Relaxed structures from a DFT study of the asymmetric 44.4° grain boundary (1 -11 5)/(-1 -1 1) (Σ21) in CsCl-type NiAl

They can include metastable forms and reference structures, such as a clean host or a free molecule. Learned potentials proposed many of the starting structures, and made any amorphous part.

A form of the boundary (140 Al and 140 Ni atoms), relaxed in r2SCAN:
280
Lattice="7.0148 0 0.0047 3.5074 14.1749 0.0084 -3.336 0.1908 33.7154" pbc="T T T"
Ni 3.507 0 0
Al 4.687 8.383 0.123
Ni 2.288 2.636 0.284
Al 3.545 10.983 0.345
Ni 8.154 5.222 0.493
Al 9.376 13.58 0.583
Ni 7.027 7.795 0.674
Al 4.638 2.04 0.841
Ni 5.9 10.384 0.901
Al 3.46 4.654 1.094
Ni 4.716 13.017 1.199
Al 2.33 7.23 1.319
Ni 6.981 1.468 1.436
Al 8.233 9.809 1.504
Ni 5.8 4.072 1.636
Al 7.081 12.411 1.714
Ni 4.679 6.67 1.896
Al 2.301 0.893 2.031
Ni 3.524 9.249 2.147
Al 1.102 3.506 2.287
Ni 9.434 11.793 2.393
Al 7.002 6.081 2.491
Ni 4.652 0.303 2.567
Al 5.865 8.66 2.702
Ni 3.426 2.945 2.87
Al 4.755 11.22 2.899
Ni 2.309 5.492 3.146
Al 3.505 13.892 3.162
Ni 8.197 8.118 3.326
Al 5.774 2.354 3.434
Ni 7.071 10.651 3.452
Al 4.649 4.926 3.651
Ni 5.938 13.229 3.703
Al 3.516 7.534 3.89
Ni 1.058 1.853 4.088
Ni 6.914 4.375 4.331
Al 2.351 10.115 4.283
Al 8.242 12.701 4.284
Ni 5.823 6.939 4.484
Al 3.443 1.242 4.57
Ni 4.714 9.515 4.77
Ni 3.706 12.046 4.855
Al 2.209 3.822 5.004
Al 1.127 6.404 5.062
Ni 5.742 0.624 5.153
Al 7.046 8.961 5.3
Ni 4.588 3.248 5.468
Al 6.111 11.466 5.512
Al 4.7 14.157 5.54
Ni 3.631 5.818 5.611
Ni 2.457 8.286 5.934
Al 6.885 2.565 6.183
Ni 7.024 13.701 6.204
Al 5.965 5.244 6.487
Al 4.827 7.844 6.599
Al 9.389 12.892 6.623
Ni 2.216 1.941 6.698
Ni 8.358 10.442 6.726
Al 3.672 10.345 7.039
Ni 1.896 6.165 7.228
Ni 4.897 12.449 7.218
Al 4.562 1.506 7.313
Al 3.264 4.045 7.479
Ni 5.966 9.949 7.556
Ni 0.853 4.06 7.792
Al 7.715 8.183 7.767
Al 0.551 0.328 7.988
Al 7.298 12.092 7.988
Ni 4.238 6.073 8.057
Ni 3.058 8.25 8.458
Ni 2.903 0.115 8.633
Ni 6.441 2.213 8.738
Ni 6.73 6.15 8.658
Ni 2.892 12.158 8.751
Al 1.848 2.282 9.273
Al 5.362 4.266 9.326
Al 5.38 8.128 9.313
Al 1.725 10.168 9.316
Al 5.31 0.069 9.468
Al 1.986 6.083 9.485
Al 5.244 12.255 9.541
Ni 4.161 2.159 10.044
Ni 4.13 10.177 10.053
Ni 0.658 0.166 10.345
Ni 0.631 4.144 10.328
Ni 7.717 8.135 10.26
Ni 7.694 12.274 10.342
Ni 4.24 6.208 10.434
Al 3.05 4.139 11.044
Al 3.025 8.209 11.01
Al 6.472 10.208 10.961
Al 3.015 0.147 11.069
Al -0.541 2.14 11.116
Al 6.55 6.177 11.118
Al 3.012 12.225 11.136
Ni 1.852 2.169 11.825
Ni 5.347 8.228 11.848
Ni 1.781 10.181 11.82
Ni 5.36 0.075 11.936
Ni 5.349 4.16 11.899
Ni 1.874 6.156 11.911
Ni 5.374 12.26 11.93
Al 4.173 2.131 12.682
Al 7.68 8.189 12.719
Al 4.158 10.224 12.656
Al 0.691 0.115 12.764
Al 0.679 4.15 12.755
Al 4.21 6.19 12.791
Al 7.692 12.233 12.764
Ni 3.032 4.153 13.541
Ni 2.999 8.219 13.512
Ni 6.483 10.204 13.503
Ni 3.032 0.117 13.553
Ni -0.527 2.125 13.559
Ni 6.554 6.177 13.607
Ni 3.033 12.238 13.579
Al 1.83 10.22 14.343
Al 5.358 0.096 14.393
Al 1.844 2.136 14.354
Al 5.358 4.151 14.393
Al 1.869 6.176 14.394
Al 5.343 8.207 14.36
Al 5.365 12.252 14.389
Ni 0.685 0.117 15.222
Ni 4.174 2.122 15.196
Ni 0.689 4.154 15.231
Ni 4.207 6.177 15.238
Ni 0.672 8.2 15.192
Ni 4.171 10.235 15.181
Ni 7.712 12.24 15.226
Al 3.02 0.099 16.026
Al -0.496 2.133 16.029
Al 3.027 4.152 16.04
Al 3.013 8.205 16.007
Al 6.513 10.225 16.006
Al 3.029 12.254 16.041
Al 6.537 6.175 16.054
Ni 1.843 2.128 16.842
Ni 5.344 8.203 16.843
Ni 1.843 10.229 16.829
Ni -1.657 0.103 16.859
Ni 5.343 4.137 16.899
Ni 1.843 6.163 16.885
Ni 5.343 12.237 16.886
Al 4.157 2.112 17.687
Al 0.673 4.141 17.722
Al 4.173 6.16 17.721
Al 0.65 8.191 17.674
Al 4.159 10.214 17.688
Al 7.682 12.232 17.699
Al 4.166 14.267 17.702
Ni -0.526 2.125 18.502
Ni 3.015 4.131 18.547
Ni 6.514 6.166 18.537
Ni 2.979 8.189 18.49
Ni 6.497 10.212 18.498
Ni 3.012 12.244 18.533
Ni 6.501 14.248 18.507
Al 1.821 2.113 19.34
Al 5.317 8.19 19.334
Al 1.828 10.214 19.335
Al 1.828 14.269 19.335
Al 5.356 4.146 19.386
Al 1.843 6.158 19.369
Al 5.342 12.229 19.374
Ni 4.153 2.128 20.15
Ni 0.632 8.189 20.121
Ni 0.704 4.162 20.226
Ni 4.187 6.147 20.216
Ni 4.155 10.213 20.188
Ni 7.713 12.241 20.17
Ni 4.155 14.249 20.175
Al 2.976 8.176 20.938
Al -0.506 2.133 20.964
Al -0.494 6.177 21.01
Al 6.507 10.216 20.974
Al 3.014 12.235 21.047
Al 6.495 14.251 20.965
Al 3.028 4.142 21.072
Ni 1.812 2.105 21.798
Ni 5.312 8.21 21.817
Ni 1.837 10.206 21.829
Ni 1.827 14.29 21.792
Ni 5.405 4.184 21.909
Ni 1.839 6.138 21.881
Ni 5.335 12.197 21.904
Al 4.174 2.14 22.592
Al 0.636 8.189 22.611
Al 7.727 12.226 22.613
Al 4.161 6.157 22.718
Al 4.136 10.227 22.684
Al 4.172 14.219 22.66
Al 0.715 4.157 22.767
Ni 2.946 8.158 23.294
Ni -0.507 2.092 23.386
Ni 6.555 10.221 23.401
Ni 6.528 14.199 23.383
Ni -0.531 6.231 23.468
Ni 3.056 4.189 23.675
Ni 3.025 12.207 23.684
Al 1.942 2.11 24.187
Al 5.2 8.283 24.243
Al 1.876 14.297 24.26
Al 5.461 4.197 24.413
Al 1.806 6.238 24.415
Al 1.824 10.1 24.403
Al 5.338 12.083 24.455
Ni 4.294 2.207 24.978
Ni 0.746 12.153 24.99
Ni 0.456 8.215 25.07
Ni 4.283 14.25 25.095
Ni 4.128 6.115 25.27
Al -0.111 2.273 25.741
Ni 2.948 8.292 25.671
Al 6.635 14.037 25.74
Ni 6.333 10.306 25.936
Al -0.528 6.182 25.962
Ni 1.22 4.417 26.173
Al 3.922 10.321 26.25
Al 2.624 12.86 26.416
Ni 2.289 1.916 26.51
Ni 5.29 8.2 26.5
Al 3.514 4.02 26.689
Ni -1.171 3.923 27.003
Ni 4.97 12.425 27.03
Al -2.203 1.474 27.105
Al 2.359 6.521 27.13
Al 1.221 9.122 27.241
Ni 0.162 0.664 27.524
Al 0.301 11.801 27.545
Ni 4.729 6.08 27.794
Ni 3.555 8.547 28.117
Al 2.486 0.209 28.189
Al 1.075 2.899 28.216
Ni 2.598 11.117 28.261
Al 0.141 5.404 28.429
Ni 1.444 13.741 28.575
Al 6.059 7.962 28.666
Al 4.977 10.544 28.724
Ni 3.48 2.32 28.873
Ni 2.472 4.851 28.959
Ni 1.363 7.427 29.245
Al 3.743 13.123 29.158
Al -1.056 1.665 29.445
Al 4.835 4.251 29.445
Ni 0.272 9.991 29.397
Ni 6.128 12.512 29.641
Al 3.67 6.832 29.839
Ni 1.248 1.136 30.026
Al 2.537 9.44 30.077
Ni 0.115 3.714 30.276
Al 1.412 12.011 30.295
Ni -1.011 6.247 30.403
Al 3.681 0.474 30.566
Ni 4.877 8.873 30.582
Al 2.431 3.145 30.83
Ni 3.76 11.421 30.859
Al 1.321 5.705 31.027
Al 0.185 8.285 31.237
Ni 2.534 14.063 31.162
Ni -2.248 2.573 31.335
Al 6.084 10.86 31.441
Ni 3.663 5.116 31.582
Al 4.885 13.473 31.698
Ni 2.507 7.696 31.832
Al 0.105 1.954 32.015
Ni 1.387 10.294 32.093
Al -1.047 4.557 32.225
Ni 0.205 12.897 32.292
Al 4.856 7.136 32.409
Ni 2.471 1.348 32.529
Al 3.726 9.711 32.634
Ni 1.286 3.982 32.827
Al 2.548 12.326 32.887
Al -2.189 0.786 33.146
Ni 0.159 6.571 33.054
Ni -0.967 9.143 33.235
Al 3.641 3.383 33.383
Ni 4.898 11.73 33.445
Al 2.5 5.983 33.605

A form of the boundary (140 Al and 140 Ni atoms), relaxed in r2SCAN:
280
Lattice="7.0148 0 0.0038 3.5074 14.1749 0.0047 -3.332 0.1953 33.7154" pbc="T T T"
Ni 3.507 0 0.004
Al 4.687 8.383 0.132
Ni 2.288 2.636 0.293
Al 3.545 10.983 0.354
Ni 8.154 5.223 0.502
Al 9.376 13.58 0.591
Ni 7.027 7.794 0.682
Al 4.638 2.04 0.85
Ni 5.901 10.384 0.91
Al 3.46 4.654 1.103
Ni 4.716 13.017 1.208
Al 2.331 7.23 1.328
Ni 6.981 1.469 1.445
Al 8.233 9.809 1.512
Ni 5.8 4.072 1.645
Al 7.081 12.411 1.722
Ni 4.68 6.67 1.905
Al 2.302 0.893 2.04
Ni 3.524 9.25 2.156
Al 1.102 3.506 2.296
Ni 9.434 11.792 2.402
Al 7.002 6.081 2.5
Ni 4.652 0.303 2.575
Al 5.866 8.66 2.71
Ni 3.427 2.945 2.879
Al 4.756 11.22 2.907
Ni 2.309 5.492 3.155
Al 3.505 13.892 3.171
Ni 8.199 8.118 3.335
Al 5.774 2.355 3.442
Ni 7.072 10.651 3.462
Al 4.65 4.926 3.66
Ni 5.938 13.229 3.711
Al 3.517 7.533 3.898
Ni 1.059 1.854 4.096
Ni 6.914 4.376 4.34
Al 2.351 10.115 4.293
Al 8.242 12.701 4.292
Ni 5.824 6.94 4.493
Al 3.444 1.242 4.579
Ni 4.715 9.514 4.778
Ni 3.708 12.046 4.863
Al 2.209 3.822 5.013
Al 1.128 6.404 5.07
Ni 5.742 0.624 5.162
Al 7.047 8.962 5.309
Ni 4.588 3.249 5.476
Al 6.113 11.465 5.523
Al 4.7 14.157 5.548
Ni 3.632 5.818 5.621
Ni 2.458 8.285 5.942
Al 6.885 2.565 6.192
Ni 7.024 13.702 6.213
Al 5.966 5.244 6.496
Al 4.829 7.846 6.608
Al 9.39 12.891 6.631
Ni 2.216 1.941 6.706
Ni 8.357 10.435 6.743
Al 3.672 10.346 7.045
Ni 1.896 6.164 7.236
Ni 4.898 12.45 7.227
Al 4.562 1.505 7.322
Al 3.264 4.044 7.488
Ni 5.963 9.953 7.578
Ni 0.853 4.059 7.801
Al 7.713 8.181 7.776
Al 0.55 0.328 7.997
Al 7.299 12.093 7.996
Ni 4.238 6.073 8.066
Ni 3.058 8.252 8.465
Ni 2.903 0.115 8.642
Ni 6.441 2.212 8.747
Ni 6.73 6.149 8.667
Ni 2.892 12.157 8.758
Al 1.847 2.281 9.282
Al 5.362 4.265 9.334
Al 5.379 8.125 9.323
Al 1.724 10.168 9.325
Al 5.31 0.068 9.477
Al 1.986 6.082 9.494
Al 5.244 12.254 9.549
Ni 4.161 2.158 10.051
Ni 4.131 10.175 10.059
Ni 0.63 4.143 10.336
Ni 7.717 8.133 10.268
Ni 0.659 0.164 10.354
Ni 4.24 6.206 10.444
Ni 7.694 12.274 10.351
Al 3.025 8.208 11.018
Al 6.471 10.207 10.969
Al 3.015 0.146 11.077
Al -0.541 2.138 11.124
Al 3.05 4.137 11.053
Al 6.55 6.176 11.127
Al 3.012 12.223 11.144
Ni 1.852 2.168 11.833
Ni 1.78 10.18 11.829
Ni 5.361 0.074 11.945
Ni 5.349 4.158 11.907
Ni 1.875 6.154 11.92
Ni 5.347 8.226 11.857
Ni 5.375 12.26 11.938
Al 4.173 2.129 12.69
Al 7.68 8.188 12.727
Al 4.158 10.223 12.664
Al 0.691 0.113 12.772
Al 0.679 4.148 12.763
Al 4.21 6.188 12.799
Al 7.692 12.232 12.773
Ni 3.032 4.151 13.549
Ni 2.999 8.217 13.52
Ni 6.482 10.202 13.511
Ni 3.031 0.115 13.562
Ni -0.527 2.123 13.567
Ni 6.554 6.175 13.615
Ni 3.033 12.236 13.587
Al 5.358 0.095 14.402
Al 1.844 2.135 14.363
Al 5.358 4.15 14.402
Al 1.869 6.175 14.403
Al 5.343 8.206 14.368
Al 1.83 10.219 14.351
Al 5.365 12.251 14.397
Ni 0.685 0.116 15.23
Ni 4.174 2.12 15.204
Ni 0.689 4.153 15.239
Ni 4.207 6.175 15.246
Ni 0.672 8.198 15.2
Ni 4.171 10.234 15.189
Ni 7.712 12.239 15.234
Al 3.02 0.097 16.035
Al -0.496 2.132 16.037
Al 3.027 4.15 16.049
Al 3.013 8.204 16.015
Al 6.513 10.223 16.015
Al 3.029 12.252 16.049
Al 6.536 6.173 16.062
Ni 1.825 2.12 16.84
Ni 1.843 10.227 16.837
Ni -1.657 0.101 16.859
Ni 5.347 4.143 16.887
Ni 1.847 6.169 16.873
Ni 5.344 8.201 16.851
Ni 5.366 12.25 16.884
Al 4.161 2.118 17.674
Al 0.677 4.147 17.709
Al 4.177 6.166 17.709
Al 0.654 8.197 17.661
Al 4.163 10.22 17.675
Al 7.686 12.238 17.686
Al 4.17 14.273 17.689
Ni -0.521 2.131 18.489
Ni 3.019 4.136 18.535
Ni 6.518 6.172 18.524
Ni 2.983 8.195 18.477
Ni 6.501 10.217 18.485
Ni 3.016 12.25 18.52
Ni 6.505 14.254 18.494
Al 1.825 2.119 19.327
Al 5.321 8.195 19.321
Al 1.832 10.221 19.322
Al 1.832 14.276 19.322
Al 5.361 4.152 19.373
Al 1.847 6.164 19.356
Al 5.347 12.235 19.361
Ni 4.157 2.134 20.137
Ni 0.636 8.195 20.109
Ni 0.708 4.168 20.213
Ni 4.191 6.153 20.203
Ni 4.159 10.219 20.174
Ni 7.718 12.247 20.157
Ni 4.159 14.255 20.162
Al 2.98 8.182 20.924
Al -0.502 2.138 20.951
Al -0.49 6.182 20.997
Al 6.511 10.222 20.961
Al 3.017 12.241 21.034
Al 6.499 14.257 20.952
Al 3.032 4.148 21.06
Ni 1.816 2.111 21.786
Ni 5.316 8.216 21.804
Ni 1.841 10.212 21.816
Ni 1.83 14.296 21.779
Ni 5.41 4.19 21.895
Ni 1.844 6.144 21.867
Ni 5.339 12.203 21.891
Al 4.178 2.147 22.58
Al 0.64 8.195 22.597
Al 7.731 12.232 22.6
Al 4.175 14.224 22.647
Al 4.165 6.162 22.706
Al 4.141 10.233 22.671
Al 0.719 4.163 22.755
Ni 2.95 8.164 23.28
Ni -0.503 2.097 23.373
Ni 6.56 10.227 23.387
Ni 6.531 14.206 23.37
Ni -0.527 6.237 23.456
Ni 3.059 4.195 23.664
Ni 3.029 12.212 23.672
Al 1.946 2.117 24.175
Al 5.204 8.289 24.23
Al 1.88 14.302 24.247
Al 5.466 4.203 24.399
Al 1.811 6.245 24.401
Al 1.829 10.105 24.389
Al 5.343 12.089 24.442
Ni 4.299 2.213 24.966
Ni 0.75 12.158 24.977
Ni 0.46 8.221 25.057
Ni 4.288 14.256 25.082
Ni 4.132 6.119 25.259
Al -0.109 2.277 25.728
Ni 2.952 8.297 25.658
Al 6.64 14.042 25.727
Al -0.523 6.189 25.948
Ni 6.337 10.312 25.922
Ni 1.227 4.417 26.146
Al 3.926 10.326 26.236
Al 2.628 12.865 26.402
Ni 2.293 1.92 26.497
Ni 5.295 8.206 26.487
Al 3.518 4.024 26.679
Ni -1.166 3.935 26.981
Ni 4.974 12.429 27.017
Al -2.199 1.479 27.093
Al 2.361 6.525 27.116
Al 1.224 9.126 27.228
Ni 0.166 0.669 27.511
Al 0.305 11.805 27.532
Ni 4.732 6.085 27.781
Ni 3.558 8.552 28.103
Al 2.49 0.213 28.176
Al 1.077 2.905 28.201
Ni 2.602 11.122 28.248
Al 0.144 5.409 28.415
Ni 1.448 13.746 28.562
Al 6.063 7.966 28.654
Al 4.981 10.548 28.711
Ni 3.482 2.324 28.861
Ni 2.475 4.856 28.946
Al 3.747 13.128 29.145
Ni 1.366 7.43 29.231
Al -1.052 1.669 29.432
Al 4.839 4.255 29.43
Ni 0.276 9.995 29.384
Ni 6.132 12.516 29.628
Al 3.673 6.837 29.825
Ni 1.252 1.141 30.012
Al 2.54 9.444 30.064
Ni 0.119 3.719 30.262
Al 1.416 12.016 30.281
Ni -1.008 6.252 30.389
Al 3.685 0.478 30.553
Ni 4.881 8.878 30.569
Al 2.435 3.15 30.817
Ni 3.764 11.425 30.845
Al 1.324 5.71 31.014
Ni 2.538 14.067 31.149
Al 0.188 8.289 31.224
Ni -2.244 2.578 31.322
Al 6.088 10.864 31.428
Ni 3.666 5.121 31.568
Al 4.889 13.477 31.684
Ni 2.511 7.7 31.819
Al 0.109 1.959 32.001
Ni 1.39 10.298 32.079
Al -1.043 4.561 32.212
Ni 0.209 12.902 32.279
Al 4.86 7.14 32.396
Ni 2.474 1.353 32.516
Al 3.73 9.716 32.621
Ni 1.29 3.986 32.814
Al 2.552 12.33 32.874
Ni 0.163 6.576 33.041
Al -2.185 0.79 33.132
Ni -0.964 9.148 33.222
Al 3.645 3.387 33.37
Ni 4.902 11.734 33.431
Al 2.504 5.987 33.592
